Relaxed point defects in Li2Si2GaInTe2Se6 (P1)

Each is one defect in a periodic cell, named by the atoms that it adds and removes. Nearby atoms may have rearranged, and its site needn't be the most stable one. Unless it was free, the lattice is the bulk crystal's, which may come from another functional.

In in place of one Se atom (Ga4In5Li8Se23Si8Te8, charge +2, atomic moments summing to 0.5 μB), relaxed in r2SCAN+rVV10:
56
Lattice="11.8831 0.0019 0.0007 5.6276 -0.0232 10.6562 5.9256 -11.5451 0.0006" pbc="T T T"
Li 5.883 -5.833 0.003
Li 5.933 -0.07 0.016
Si 14.885 -8.768 0.139
Si 9.083 -8.525 0.102
Si 3.122 -2.745 0.055
Si 9.037 -2.653 0.114
Li 10.985 -4.953 1.097
Se 16.034 -7.212 1.378
Se 4.325 -1.381 1.447
Te 7.661 -10.047 1.509
Se 10.412 -7.295 1.468
Te 7.676 -4.235 1.514
Te 13.633 -4.248 1.522
Se 10.313 -1.307 1.485
Te 13.62 -10.267 1.664
Ga 5.838 -8.517 2.634
Ga 5.876 -2.759 2.715
Ga 11.901 -8.654 2.822
Ga 11.961 -2.624 2.753
Se 4.506 -4.438 3.845
Se 7.243 -6.934 3.859
Se 10.591 -4.35 3.866
Se 10.458 -10.225 3.97
Se 16.422 -10.103 3.979
Se 13.269 -6.978 3.956
Se 7.263 -1.174 3.967
Se 13.299 -1.027 4.011
Li 8.869 -8.548 5.064
Li 14.773 -2.876 5.115
Li 8.889 -2.842 5.074
Li 14.689 -8.701 5.238
Si 5.954 -5.578 5.179
Si 11.925 -5.632 5.248
Si 11.84 -11.443 5.316
Si 17.803 -11.308 5.313
Se 7.119 -4.121 6.461
Se 13.007 -9.986 6.644
Se 19.162 -9.887 6.619
Se 13.111 -4.185 6.554
Te 10.615 -7.178 6.734
Te 16.541 -7.123 6.76
Te 4.694 -1.535 6.762
Te 10.679 -1.403 6.764
In 8.627 -5.612 7.95
In 20.654 -11.519 8.047
In 14.665 -11.44 8.009
In 14.635 -5.562 8.152
In 18.665 -7.88 8.78
Se 10.138 -9.752 9.394
Se 16.178 -9.76 9.446
Se 13.281 -7.377 9.437
Se 10.127 -4.037 9.397
Se 7.327 -1.602 9.374
Se 13.214 -1.576 9.409
Se 16.119 -3.92 9.513
Li 5.668 -0.066 10.6

In in place of one Se atom (Ga4In5Li8Se23Si8Te8, charge -4, atomic moments summing to 0.6 μB), loosely relaxed in r2SCAN+rVV10:
56
Lattice="11.8831 0.0019 0.0007 5.6276 -0.0232 10.6562 5.9256 -11.5451 0.0006" pbc="T T T"
Li 6.04 -5.859 0.001
Li 11.776 -0.131 0.024
Si 8.676 -8.517 0.113
Si 15.001 -8.506 0.088
Si 3 -2.618 0.105
Si 9.127 -2.837 0.161
Li 11.65 -11.372 0.253
In 10.331 -6.659 0.879
Te 13.545 -4.288 1.433
Se 16.216 -7.133 1.465
Te 8.161 -4.769 1.485
Se 3.942 -1.164 1.502
Te 7.497 -10.204 1.628
Te 13.551 -9.849 1.584
Se 10.231 -1.437 1.635
Ga 6.06 -2.702 2.132
Ga 11.793 -8.049 2.643
Ga 17.702 -8.598 2.735
Ga 11.858 -2.817 2.776
Se 10.585 -9.972 3.819
Se 4.688 -4.387 3.826
Se 7.272 -1.084 3.897
Se 16.357 -10.216 4.028
Se 7.27 -7.066 3.956
Se 13.419 -6.855 4.122
Se 10.625 -4.453 4.087
Se 13.223 -1.284 4.083
Li 8.756 -2.835 5.022
Si 11.852 -11.322 5.133
Li 8.759 -8.793 5.14
Si 5.902 -5.654 5.213
Si 17.764 -11.477 5.325
Li 14.821 -3.155 5.268
Li 14.792 -8.616 5.358
Si 12.077 -5.6 5.456
Se 7.173 -4.202 6.501
Se 18.984 -10.089 6.642
Se 13.004 -9.955 6.581
Te 10.537 -7.204 6.649
Te 4.603 -1.359 6.6
Te 16.625 -7.154 6.829
Te 10.543 -1.515 6.77
Se 13.241 -4.354 6.898
In 14.573 -11.438 8.021
In 8.797 -5.582 8.008
In 14.522 -0.119 8.188
In 14.822 -5.936 8.766
Se 16.117 -3.437 9.141
Se 12.754 -7.748 9.293
Se 7.191 -1.656 9.282
Se 10.069 -9.867 9.421
Se 19.261 -7.321 9.357
Se 15.877 -9.771 9.481
Se 10.144 -3.939 9.553
Se 13.078 -1.596 9.85
Li 17.722 -5.246 9.955

In in place of one Te atom (Ga4In5Li8Se24Si8Te7, charge +1), loosely relaxed in r2SCAN+rVV10:
56
Lattice="11.8831 0.0019 0.0007 5.6276 -0.0232 10.6562 5.9256 -11.5451 0.0006" pbc="T T T"
Si 3.134 -2.777 0.036
Li 5.962 0.002 0.001
Si 9.056 -8.486 0.134
Si 14.946 -8.53 0.109
Li 5.98 -5.664 0.083
Li 11.869 -5.707 0.053
Si 9.046 -2.698 0.167
Se 16.217 -7.133 1.412
Se 4.347 -1.372 1.406
Te 7.654 -10.051 1.537
Se 10.262 -7.105 1.521
Te 13.66 -4.237 1.529
Se 10.285 -1.307 1.499
Te 13.629 -10.101 1.583
Te 7.71 -4.198 1.695
Ga 5.825 -8.52 2.69
Ga 11.999 -8.38 2.665
Ga 11.886 -2.723 2.693
Ga 5.834 -2.716 2.777
Se 13.537 -6.886 3.781
Se 16.4 -10.178 3.946
Se 10.658 -4.449 3.898
Se 7.269 -7.003 3.975
Se 4.542 -4.403 3.975
Se 13.222 -1.161 4.031
Se 7.129 -1.004 4
Li 8.073 -9.562 4.309
Se 10.584 -9.568 4.408
Li 8.787 -2.94 5.01
Si 12.096 -5.743 5.148
Li 14.77 -8.653 5.205
Si 17.725 -11.445 5.327
Si 5.94 -5.653 5.298
Li 14.712 -2.914 5.251
Si 11.829 -11.284 5.456
In 10.453 -7.41 6.293
Se 18.944 -9.993 6.598
Se 7.229 -4.289 6.574
Se 13.028 -4.279 6.645
Se 13.082 -9.872 6.739
Te 10.509 -1.494 6.741
Te 16.555 -7.217 6.795
Te 4.65 -1.403 6.807
In 8.696 -5.953 8.018
In 14.666 -11.421 8.126
In 20.506 -11.446 8.093
In 14.703 -5.625 8.097
Se 10.11 -4.098 9.346
Se 10.106 -9.716 9.384
Se 7.3 -1.603 9.417
Se 16.104 -9.722 9.479
Se 19.053 -7.424 9.524
Se 13.242 -7.291 9.499
Se 16.101 -3.921 9.493
Se 13.197 -1.632 9.459
Li 5.604 -0.029 10.605

In in place of one Te atom (Ga4In5Li8Se24Si8Te7, charge +3), loosely relaxed in r2SCAN+rVV10:
56
Lattice="11.8831 0.0019 0.0007 5.6276 -0.0232 10.6562 5.9256 -11.5451 0.0006" pbc="T T T"
Si 8.943 -8.509 0.029
Si 8.99 -2.67 0.075
Si 14.899 -8.515 0.163
Si 3.268 -2.881 0.189
Li 5.962 -5.728 0.326
Se 10.182 -1.162 1.327
Se 10.191 -7.118 1.371
Te 7.58 -10.024 1.471
Se 16.095 -7.138 1.532
Se 4.352 -1.395 1.522
Te 13.521 -10.062 1.568
Te 13.486 -4.274 1.674
Te 7.774 -4.175 1.684
Ga 11.665 -8.583 2.633
Ga 11.718 -2.493 2.569
Ga 17.665 -8.555 2.735
Ga 5.972 -2.679 2.812
Se 10.582 -4.363 3.641
Se 7.25 -6.981 3.882
Se 13.146 -1.048 3.904
Se 10.368 -10.212 3.957
Se 16.308 -10.169 3.956
Se 4.646 -4.335 4.014
Se 7.289 -1.063 4.068
Si 12.601 -5.063 4.351
Se 12.721 -7.283 4.475
Li 8.447 -8.921 4.927
Li 8.846 -2.921 5.021
Li 14.88 -2.634 5.073
Li 14.815 -8.579 5.219
Si 11.766 -11.372 5.332
Si 17.689 -11.394 5.294
Si 6.015 -5.659 5.286
Se 13.106 -4.038 6.306
Se 7.434 -4.376 6.543
Se 18.873 -9.986 6.657
Se 12.985 -9.925 6.698
Te 10.51 -1.493 6.723
Te 16.571 -7.167 6.797
Te 4.716 -1.448 6.874
In 11.139 -7.973 7.725
In 14.689 -5.454 7.857
In 20.453 -11.529 8.011
In 8.947 -5.879 8.056
In 8.644 -0.021 8.148
Se 15.973 -9.737 9.365
Se 19.191 -7.422 9.37
Se 13.193 -7.088 9.412
Se 16.065 -3.902 9.434
Se 13.1 -1.666 9.381
Se 10.066 -9.848 9.497
Se 10.298 -4.127 9.509
Se 7.344 -1.856 9.521
Li 17.469 -5.839 10.528
Li 5.723 -0.14 10.545
Li 17.432 -11.559 10.622

In in place of one Te atom (Ga4In5Li8Se24Si8Te7, charge -1), relaxed in r2SCAN+rVV10:
56
Lattice="11.8831 0.0019 0.0007 5.6276 -0.0232 10.6562 5.9256 -11.5451 0.0006" pbc="T T T"
Li 11.902 -5.777 0.001
Li 5.866 -5.652 0.015
Si 3.115 -2.784 0.007
Li 0.051 -0.011 0.014
Si 14.905 -8.521 0.102
Si 9.031 -2.704 0.112
Si 9.074 -8.506 0.155
Se 16.221 -7.17 1.42
Se 4.319 -1.36 1.383
Se 10.271 -1.305 1.429
Se 10.303 -7.138 1.503
Te 13.601 -4.221 1.509
Te 13.614 -10.098 1.583
Te 7.7 -10.049 1.575
Te 7.672 -4.235 1.578
Ga 5.888 -8.526 2.704
Ga 11.935 -8.477 2.735
Ga 5.82 -2.748 2.69
Ga 11.803 -2.738 2.713
Se 13.318 -6.85 3.813
Se 16.428 -10.162 3.924
Se 4.465 -4.391 3.876
Se 10.515 -4.363 3.917
Se 7.177 -1.147 3.945
Se 13.233 -1.143 3.941
Se 7.214 -6.894 3.957
Se 10.498 -9.907 4.171
Li 14.735 -8.575 5.051
Li 8.722 -2.953 5.139
Li 14.637 -2.944 5.178
Si 11.823 -11.383 5.311
Si 17.789 -11.417 5.264
Li 8.604 -8.539 5.274
Si 11.751 -5.838 5.265
Si 5.851 -5.559 5.278
Se 13.201 -10.041 6.549
Se 18.925 -9.984 6.643
Se 12.95 -4.281 6.589
Se 7.025 -4.201 6.621
Te 16.476 -7.191 6.728
Te 10.621 -1.5 6.715
Te 4.614 -1.428 6.748
In 11.262 -7.712 7.25
In 8.843 -5.991 7.642
In 14.634 -5.573 8.024
In 14.723 -11.494 8.082
In 20.513 -11.471 8.07
Se 10.064 -4.053 9.315
Se 16.087 -9.717 9.429
Se 7.284 -1.58 9.396
Se 13.173 -1.65 9.411
Se 10.09 -9.844 9.488
Se 19.134 -7.379 9.47
Se 13.272 -7.256 9.538
Se 16.088 -3.948 9.464
Li 17.509 -11.553 10.642

In in place of one Te atom (Ga4In5Li8Se24Si8Te7, charge -3), loosely relaxed in r2SCAN+rVV10:
56
Lattice="11.8831 0.0019 0.0007 5.6276 -0.0232 10.6562 5.9256 -11.5451 0.0006" pbc="T T T"
Si 9.005 -8.053 0.021
Li 11.897 -5.826 0.023
Li 11.812 -11.437 0.083
Si 14.98 -8.523 0.118
Si 9.007 -2.777 0.093
Si 3.086 -2.704 0.12
Li 17.872 -11.451 0.216
Se 16.247 -7.126 1.429
Te 7.641 -4.372 1.477
Se 4.329 -1.386 1.544
Se 10.244 -1.41 1.451
Te 13.711 -10.095 1.592
Te 7.754 -9.817 1.553
Se 10.513 -7.154 1.631
Te 13.594 -4.246 1.553
Ga 5.912 -8.474 2.742
Ga 5.898 -2.855 2.708
Ga 12.065 -8.481 2.821
Ga 11.773 -2.8 2.756
Se 10.638 -10.274 3.809
Se 4.527 -4.452 3.932
Se 13.148 -1.11 3.889
Se 16.413 -10.106 3.964
Se 13.422 -6.875 4.012
Se 10.499 -4.397 3.993
Se 7.326 -1.329 3.982
Se 7.251 -6.925 4.096
Li 8.8 -8.891 4.954
Li 14.764 -2.815 4.991
Si 11.894 -11.508 5.238
Si 17.761 -11.391 5.282
Li 14.779 -8.604 5.264
Li 8.777 -3.026 5.302
Si 11.872 -5.694 5.388
Si 5.878 -5.599 5.399
Se 13.166 -4.062 6.426
Se 13.081 -10.065 6.54
Se 19.03 -9.979 6.551
In 10.715 -7.748 6.686
Se 7.026 -4.205 6.737
Te 4.623 -1.48 6.728
Te 10.577 -1.42 6.78
Te 16.492 -7.176 6.898
In 8.938 -5.849 7.812
In 14.37 -5.694 8.028
In 20.575 -11.439 8.06
In 14.66 -11.383 8.158
Se 12.503 -7.292 8.741
Se 15.963 -4.089 9.434
Se 10.071 -3.867 9.416
Se 10.154 -9.839 9.501
Se 16.03 -9.695 9.503
Se 19.2 -7.374 9.498
Se 13.199 -1.575 9.462
Se 7.243 -1.497 9.531
Li 11.447 -5.763 10.43

In in place of one Te atom (Ga4In5Li8Se24Si8Te7, charge +2, atomic moments summing to 0.5 μB), relaxed in r2SCAN+rVV10:
56
Lattice="11.8831 0.0019 0.0007 5.6276 -0.0232 10.6562 5.9256 -11.5451 0.0006" pbc="T T T"
Si 9.029 -8.485 0.117
Si 14.951 -8.5 0.067
Li 5.993 -5.679 0.14
Si 3.124 -2.773 0.069
Si 9.047 -2.701 0.168
Se 16.168 -7.11 1.417
Se 4.329 -1.365 1.429
Te 13.612 -10.059 1.543
Te 7.617 -10.041 1.516
Se 10.258 -7.082 1.465
Te 13.654 -4.28 1.532
Se 10.286 -1.341 1.531
Te 7.719 -4.19 1.711
Ga 11.95 -8.371 2.641
Ga 17.667 -8.517 2.683
Ga 11.878 -2.775 2.71
Ga 5.841 -2.704 2.776
Se 16.371 -10.194 3.925
Se 7.246 -7.026 3.941
Se 13.478 -6.913 3.886
Se 10.601 -4.519 3.923
Se 4.549 -4.381 3.989
Se 13.191 -1.188 4.037
Se 7.147 -0.971 3.961
Li 8.073 -9.591 4.302
Se 10.57 -9.581 4.386
Li 8.799 -2.876 4.926
Li 14.814 -8.672 5.239
Si 12.111 -5.651 5.194
Si 17.698 -11.447 5.315
Si 5.953 -5.665 5.266
Li 14.715 -2.903 5.26
Si 11.806 -11.294 5.406
Se 7.311 -4.294 6.488
Se 18.927 -9.998 6.583
In 10.786 -7.731 6.619
Se 13.044 -9.855 6.718
Se 12.998 -4.235 6.716
Te 10.454 -1.472 6.731
Te 16.564 -7.189 6.8
Te 4.662 -1.403 6.805
In 8.757 -5.8 8.049
In 20.483 -11.468 8.058
In 14.72 -5.606 8.116
In 14.629 -11.42 8.168
Se 10.107 -9.71 9.335
Se 19.116 -7.421 9.383
Se 10.184 -4.039 9.397
Se 7.277 -1.637 9.427
Se 16.087 -9.704 9.46
Se 13.22 -7.267 9.481
Se 16.116 -3.898 9.485
Se 13.193 -1.622 9.475
Li 17.52 -5.747 10.627
Li 17.474 -0.055 10.607
Li 17.488 -11.559 10.655

In in place of one Te atom (Ga4In5Li8Se24Si8Te7, charge -2, atomic moments summing to 0.4 μB), relaxed in r2SCAN+rVV10:
56
Lattice="11.8831 0.0019 0.0007 5.6276 -0.0232 10.6562 5.9256 -11.5451 0.0006" pbc="T T T"
Li 11.869 -11.525 0.034
Si 14.921 -8.506 0.128
Si 9.04 -8.443 0.088
Si 3.102 -2.724 0.067
Si 9.021 -2.735 0.099
Li 11.924 -0.003 0.109
Se 16.237 -7.139 1.432
Se 10.244 -1.353 1.449
Se 10.305 -7.123 1.473
Te 7.644 -4.292 1.516
Te 13.599 -4.226 1.533
Se 4.32 -1.35 1.474
Te 13.613 -10.062 1.606
Te 7.705 -9.99 1.567
Ga 5.912 -8.484 2.727
Ga 5.856 -2.785 2.694
Ga 11.768 -2.784 2.746
Ga 11.894 -8.47 2.754
Se 16.439 -10.134 3.925
Se 13.254 -6.855 3.893
Se 4.498 -4.419 3.889
Se 13.191 -1.136 3.913
Se 10.486 -10.112 3.963
Se 7.274 -6.915 4.019
Se 10.49 -4.388 3.989
Se 7.237 -1.214 3.958
Li 14.734 -8.56 5.062
Li 14.721 -2.867 5.098
Li 8.733 -2.981 5.207
Si 11.842 -11.41 5.259
Si 17.789 -11.396 5.27
Li 8.794 -8.598 5.284
Si 5.883 -5.578 5.305
Si 11.755 -5.784 5.414
Se 13.168 -10.027 6.507
Se 13.08 -4.163 6.508
Se 18.972 -9.965 6.604
Se 7.014 -4.206 6.667
Te 10.617 -1.474 6.731
Te 4.631 -1.421 6.748
Te 16.477 -7.183 6.752
In 10.987 -7.811 7.081
In 8.928 -5.917 7.674
In 14.56 -5.604 8.006
In 14.683 -11.468 8.065
In 20.552 -11.419 8.072
Se 13.126 -7.37 9.318
Se 16.078 -9.744 9.438
Se 16.056 -3.991 9.447
Se 10.06 -3.944 9.372
Se 13.199 -1.602 9.422
Se 7.262 -1.533 9.448
Se 19.175 -7.37 9.466
Se 10.114 -9.856 9.571
Li 11.472 -5.735 10.517
Li 17.547 -5.812 10.645

In in place of one Li atom (Ga4In5Li7Se24Si8Te8, charge +2), loosely relaxed in r2SCAN+rVV10:
56
Lattice="11.8831 0.0019 0.0007 5.6276 -0.0232 10.6562 5.9256 -11.5451 0.0006" pbc="T T T"
Si 9.065 -8.475 0.047
Si 9.012 -2.783 0.047
Li 5.934 -0.002 0.017
In 5.956 -11.489 0.088
Si 14.977 -8.511 0.15
Si 3.093 -2.729 0.16
Se 16.242 -7.122 1.433
Se 10.237 -7.144 1.483
Te 13.602 -4.303 1.527
Se 10.259 -1.414 1.51
Se 4.303 -1.338 1.493
Te 13.625 -10.064 1.567
Te 7.731 -9.997 1.647
Te 7.693 -4.264 1.577
Ga 11.837 -8.521 2.725
Ga 5.869 -2.758 2.731
Ga 5.834 -8.478 2.801
Ga 11.884 -2.827 2.803
Se 16.399 -10.181 3.917
Se 10.467 -10.137 3.931
Se 13.203 -6.917 3.945
Se 4.53 -4.413 3.916
Se 10.462 -4.411 3.949
Se 7.271 -6.923 3.962
Se 7.25 -1.162 3.953
Se 13.218 -1.162 3.957
Li 8.799 -8.62 5.197
Li 14.721 -8.629 5.156
Li 8.773 -2.88 5.165
Li 14.744 -2.9 5.163
Si 11.837 -11.385 5.264
Si 17.781 -11.398 5.277
Si 5.903 -5.619 5.285
Si 11.864 -5.625 5.292
Se 13.002 -9.922 6.576
Se 18.966 -9.947 6.58
Se 7.093 -4.182 6.59
Se 13.044 -4.181 6.602
Te 4.684 -1.464 6.74
Te 10.594 -1.451 6.748
Te 10.584 -7.195 6.774
Te 16.547 -7.223 6.762
In 20.505 -11.517 7.937
In 14.656 -11.346 7.951
In 14.633 -5.667 8.016
In 8.674 -5.643 8.041
Se 10.121 -9.785 9.358
Se 16.092 -9.754 9.428
Se 13.208 -7.381 9.411
Se 19.206 -7.438 9.396
Se 16.09 -3.978 9.413
Se 10.086 -3.905 9.408
Se 7.274 -1.569 9.373
Se 13.206 -1.603 9.425
Li 17.491 -5.853 10.619
Li 11.574 -5.735 10.616

In in place of one Si atom (Ga4In5Li8Se24Si7Te8, charge -3), loosely relaxed in r2SCAN+rVV10:
56
Lattice="11.8831 0.0019 0.0007 5.6276 -0.0232 10.6562 5.9256 -11.5451 0.0006" pbc="T T T"
Si 9.018 -8.521 0.106
Si 15.045 -8.486 0.149
Si 3.058 -2.798 0.138
Si 9.079 -2.744 0.052
Li 11.901 -0.004 0.192
Se 10.287 -7.133 1.45
Se 4.391 -7.05 1.425
Te 13.566 -9.985 1.534
Te 13.578 -4.381 1.514
Te 7.627 -4.262 1.455
Se 4.35 -1.434 1.459
Se 10.251 -1.404 1.513
Te 7.69 -10.023 1.642
Ga 5.894 -8.463 2.73
Ga 11.841 -2.824 2.705
Ga 11.843 -8.452 2.768
Ga 5.874 -2.826 2.752
Se 16.278 -9.948 3.812
Se 10.354 -4.449 3.781
Se 13.331 -1.317 3.784
Se 10.481 -10.163 3.901
Se 7.366 -6.886 3.876
Se 7.264 -1.174 3.922
Se 4.546 -4.452 4.014
Se 13.181 -6.872 4.082
Li 8.8 -2.889 5.12
Li 8.793 -8.641 5.168
Li 14.621 -2.963 5.231
Si 11.846 -11.4 5.264
In 17.767 -11.404 5.306
Li 14.808 -8.52 5.325
Si 5.988 -5.736 5.312
Si 11.726 -5.474 5.285
Se 12.956 -9.916 6.589
Se 7.128 -4.183 6.556
Se 12.582 -3.85 6.553
Te 4.721 -1.497 6.742
Se 19.175 -9.832 6.779
Te 16.925 -7.417 6.849
Te 10.576 -7.178 6.756
Te 10.406 -1.576 6.896
In 14.586 -5.653 7.523
In 8.647 -5.677 8.039
In 14.514 -11.443 8.055
In 20.72 -11.389 8.053
Se 13.334 -7.377 9.391
Se 16.022 -3.995 9.381
Se 13.295 -1.512 9.44
Se 16.037 -9.832 9.49
Se 19.2 -7.39 9.494
Se 10.097 -4.042 9.486
Se 10.249 -9.75 9.567
Se 7.212 -1.615 9.555
Li 11.639 -5.87 10.519
Li 17.419 -5.791 10.545
Li 11.564 -0.047 10.638

Si in place of one Ga atom (Ga7In8Li16Se48Si17Te16, charge +1), relaxed in r2SCAN+rVV10:
112
Lattice="0.298 -11.5219 -10.6556 -11.5692 0.0222 -10.6565 0.3299 11.5702 -10.6562" pbc="T T T"
Ga -10.996 -2.709 -29.25
Se -9.589 -1.104 -28.039
Si -10.883 0.218 -26.705
Se -9.799 -4.122 -25.356
Se -9.748 1.656 -25.36
Te -6.29 -1.376 -25.226
In -8.182 -5.568 -23.923
In -8.157 0.181 -23.899
Se -9.599 -1.532 -22.552
Se -9.619 -7.289 -22.55
Se -6.737 -3.903 -22.52
Se -3.655 -1.534 -22.542
Se -6.72 1.871 -22.52
Se -9.602 4.229 -22.546
Li -11.242 -5.697 -21.301
Li -5.323 -5.725 -21.305
Li -11.252 0.048 -21.302
Li -5.318 0.039 -21.305
Li -5.319 5.827 -21.311
Si -8.161 -8.402 -21.211
Si -8.153 -2.682 -21.211
Si -2.217 -2.695 -21.207
Si -8.15 3.081 -21.21
Se -6.941 -7.069 -19.816
Te -9.525 -4.206 -19.755
Te -3.583 -4.225 -19.758
Se -6.932 -1.312 -19.838
Se -0.987 -1.327 -19.831
Te -9.515 1.554 -19.76
Se -6.921 4.46 -19.849
Te -9.5 7.314 -19.759
Te -9.586 -9.936 -19.741
Te -3.58 1.529 -19.731
Si -11.302 -8.488 -18.581
Ga -5.36 -8.479 -18.587
Ga -11.313 -2.69 -18.595
Ga -5.371 -2.71 -18.592
Ga -11.302 3.066 -18.588
Ga -5.373 3.069 -18.587
Se -6.718 -10.128 -17.395
Se -10.01 -6.971 -17.408
Se -3.988 -6.886 -17.354
Se -6.716 -4.354 -17.374
Se -0.782 -4.357 -17.38
Se -9.932 -1.116 -17.352
Se -6.721 1.419 -17.392
Se -0.685 1.501 -17.44
Se -9.917 4.656 -17.357
Se -3.99 4.666 -17.368
Se -6.711 7.193 -17.388
Se -3.995 -1.123 -17.346
Li -2.492 -2.856 -16.152
Li -8.403 -2.823 -16.159
Li -2.491 2.965 -16.169
Li -8.386 -8.637 -16.146
Si -11.358 -5.585 -16.051
Li -8.413 2.934 -16.15
Li -8.4 8.695 -16.137
Si -5.336 -5.586 -16.03
Si -11.281 0.195 -16.04
Si -5.338 0.2 -16.04
Si -11.264 5.96 -16.039
Si -5.332 5.969 -16.037
Se -10.08 -4.205 -14.776
Se -4.161 -9.93 -14.702
Se -4.161 -4.159 -14.684
Se -10.101 1.629 -14.708
Se -4.136 1.634 -14.726
Se -4.144 7.393 -14.704
Te -6.612 -7.18 -14.564
Te -0.666 -7.182 -14.573
Te -6.608 -1.382 -14.557
Te -0.677 -1.348 -14.629
Te -6.603 4.377 -14.565
Te -0.674 4.36 -14.563
In -2.566 -11.403 -13.269
In -8.505 -5.634 -13.252
In -2.53 -5.61 -13.263
In -8.509 0.17 -13.263
In -2.537 0.198 -13.255
In -2.554 5.943 -13.245
Se -1.099 -9.724 -11.872
Se -7.066 -3.929 -11.888
Se -1.093 -3.926 -11.866
Se -9.92 -1.546 -11.879
Se -3.952 -1.548 -11.918
Se -1.082 1.86 -11.865
Se -3.966 4.213 -11.889
Se -1.091 7.618 -11.87
Se -3.926 -7.315 -11.83
Se -7.077 1.834 -11.822
Li -5.616 0.01 -10.654
Li 0.301 11.533 -10.653
Si -8.476 -2.719 -10.557
Si -2.519 -2.699 -10.566
Si -2.515 3.066 -10.552
Li 0.319 5.794 -10.646
Si -2.53 -8.561 -10.546
Se -7.241 -1.345 -9.199
Se -1.307 -1.327 -9.186
Se -1.295 4.438 -9.183
Se -1.228 -7.204 -9.123
Te -3.9 -4.228 -9.129
Te -3.886 1.529 -9.113
Ga -5.684 -2.73 -7.925
Se -1.122 -4.376 -6.763
Se -4.296 -1.143 -6.701
Se -1.09 1.397 -6.732
Li -2.796 -2.86 -5.485
Li -2.783 2.906 -5.494
Si -5.643 0.163 -5.383
Te -0.97 -1.429 -3.912

Ga in place of one Si atom (Ga9In8Li16Se48Si15Te16, charge -1), relaxed in r2SCAN+rVV10:
112
Lattice="0.298 -11.5219 -10.6556 -11.5692 0.0222 -10.6565 0.3299 11.5702 -10.6562" pbc="T T T"
Li -10.936 0.073 -31.921
Ga -10.925 -2.686 -29.228
Se -9.535 -1.142 -28.078
Ga -10.955 0.226 -26.691
Se -9.784 -4.127 -25.363
Se -9.738 1.744 -25.285
Te -6.295 -1.355 -25.204
In -8.181 -5.578 -23.92
In -8.179 0.259 -23.935
Se -9.566 -1.518 -22.567
Se -9.595 -7.298 -22.548
Se -6.727 -3.913 -22.521
Se -3.645 -1.541 -22.544
Se -6.699 1.875 -22.488
Se -9.575 4.247 -22.53
Li -11.244 -5.728 -21.306
Li -5.312 0.033 -21.316
Li -5.306 5.817 -21.301
Si -8.167 -8.462 -21.199
Si -8.149 -2.679 -21.222
Si -2.196 -2.687 -21.199
Si -8.13 3.09 -21.202
Se -6.926 -7.085 -19.845
Te -9.509 -4.212 -19.763
Te -3.579 -4.22 -19.763
Se -6.915 -1.32 -19.844
Se -0.969 -1.337 -19.824
Te -9.517 1.555 -19.773
Te -3.59 1.56 -19.792
Se -6.921 4.466 -19.82
Te -9.503 7.287 -19.808
Te -9.542 -9.964 -19.738
Ga -5.381 -8.484 -18.579
Ga -11.307 -2.713 -18.591
Ga -5.355 -2.703 -18.581
Ga -11.297 3.064 -18.594
Ga -5.352 3.065 -18.593
Se -6.735 -10.126 -17.38
Se -9.942 -6.878 -17.366
Se -0.763 -4.353 -17.4
Se -6.715 -4.348 -17.383
Se -9.927 -1.122 -17.351
Se -6.708 1.422 -17.386
Se -0.835 1.493 -17.444
Se -6.714 7.196 -17.375
Se -3.994 -6.893 -17.35
Se -3.978 -1.113 -17.35
Se -9.92 4.646 -17.348
Se -3.973 4.648 -17.344
Li -8.408 8.731 -16.151
Li -8.453 -8.622 -16.13
Li -8.418 -2.846 -16.144
Li -2.439 -2.823 -16.131
Li -8.405 2.927 -16.148
Li -2.455 2.921 -16.139
Si -11.276 -5.585 -16.034
Si -5.336 -5.577 -16.033
Si -11.273 0.19 -16.038
Si -5.326 0.198 -16.035
Si -11.269 5.97 -16.043
Si -5.327 5.963 -16.042
Se -4.153 -9.927 -14.711
Se -10.093 -4.155 -14.698
Se -4.146 -4.146 -14.715
Se -10.086 1.616 -14.705
Se -4.151 1.61 -14.686
Se -4.143 7.392 -14.708
Te -6.616 -7.169 -14.579
Te -0.677 -7.161 -14.569
Te -6.612 -1.394 -14.578
Te -6.601 4.373 -14.572
Te -0.645 4.372 -14.557
Te -0.689 -1.457 -14.524
In -8.491 -5.616 -13.254
In -2.555 -5.597 -13.251
In -2.537 0.108 -13.279
In -2.534 5.933 -13.268
In -2.563 -11.381 -13.248
In -8.486 0.162 -13.248
Se -1.117 -9.707 -11.859
Se -3.984 -7.327 -11.909
Se -7.036 -3.93 -11.883
Se -9.907 -1.552 -11.881
Se -3.985 -1.56 -11.859
Se -7.042 1.846 -11.863
Se -1.121 1.833 -11.88
Se -3.96 4.225 -11.889
Se -1.093 7.61 -11.87
Se -1.113 -3.95 -11.829
Li 0.315 0.012 -10.687
Li 0.312 5.784 -10.664
Si -2.54 -8.471 -10.561
Si -8.463 -2.73 -10.56
Li -5.631 0.026 -10.643
Si -2.519 3.054 -10.562
Li -5.614 5.795 -10.648
Si -2.537 -2.72 -10.541
Se -1.311 -7.081 -9.227
Se -7.238 -1.35 -9.199
Se -1.293 -1.344 -9.19
Se -1.295 4.429 -9.189
Te -3.898 -4.248 -9.085
Te -3.891 1.534 -9.104
Ga 0.198 -8.493 -7.913
Ga -5.69 -2.734 -7.931
Se -1.09 -4.37 -6.718
Se -4.308 -1.144 -6.696
Se -1.082 1.398 -6.728
Li -2.795 -2.861 -5.49
Li -2.775 2.914 -5.49
Si -5.653 0.167 -5.377
Te -0.982 -1.418 -3.914
